Relaxed crystal structures

Cs2ZrSb2 (Ibam), relaxed in r2SCAN:
{"group": "Ibam", "cell": {"a": 8.341, "b": 15.62, "c": 7.389}, "sites": [["Cs", "8j", 0.151, 0.3487, 0], ["Zr", "4a", 0, 0, 0.25], ["Sb", "8j", 0.1798, 0.0979, 0]]}

HfZr3Ir4Sb4 (P-43m), relaxed in r2SCAN:
{"group": "P-43m", "cell": {"a": 6.323}, "sites": [["Hf", "1a", 0, 0, 0], ["Zr", "3c", 0, 0.5, 0.5], ["Sb", "1b", 0.5, 0.5, 0.5], ["Sb", "3d", 0.5, 0, 0], ["Ir", "4e", 0.249, 0.249, 0.249]]}

HfZr2Ir3Sb3 (P3m1), relaxed in r2SCAN:
{"group": "P3m1", "cell": {"a": 4.469, "c": 10.945}, "sites": [["Hf", "1a", 0, 0, 0], ["Zr", "1c", "2/3", "1/3", 0.3329], ["Zr", "1b", "1/3", "2/3", 0.667], ["Ir", "1a", 0, 0, 0.2484], ["Ir", "1c", "2/3", "1/3", 0.5835], ["Ir", "1b", "1/3", "2/3", 0.9179], ["Sb", "1a", 0, 0, 0.4997], ["Sb", "1c", "2/3", "1/3", 0.8343], ["Sb", "1b", "1/3", "2/3", 0.1659]]}

HfZr2Ir3Sb3 (Imm2), relaxed in r2SCAN:
{"group": "Imm2", "cell": {"a": 4.469, "b": 13.407, "c": 6.32}, "sites": [["Hf", "2a", 0, 0, 0], ["Zr", "4d", 0, 0.3334, 0.0005], ["Sb", "2a", 0, 0, 0.4998], ["Sb", "4d", 0, 0.3336, 0.5006], ["Ir", "2b", 0, 0.5, 0.7482], ["Ir", "4d", 0, 0.1658, 0.7514]]}
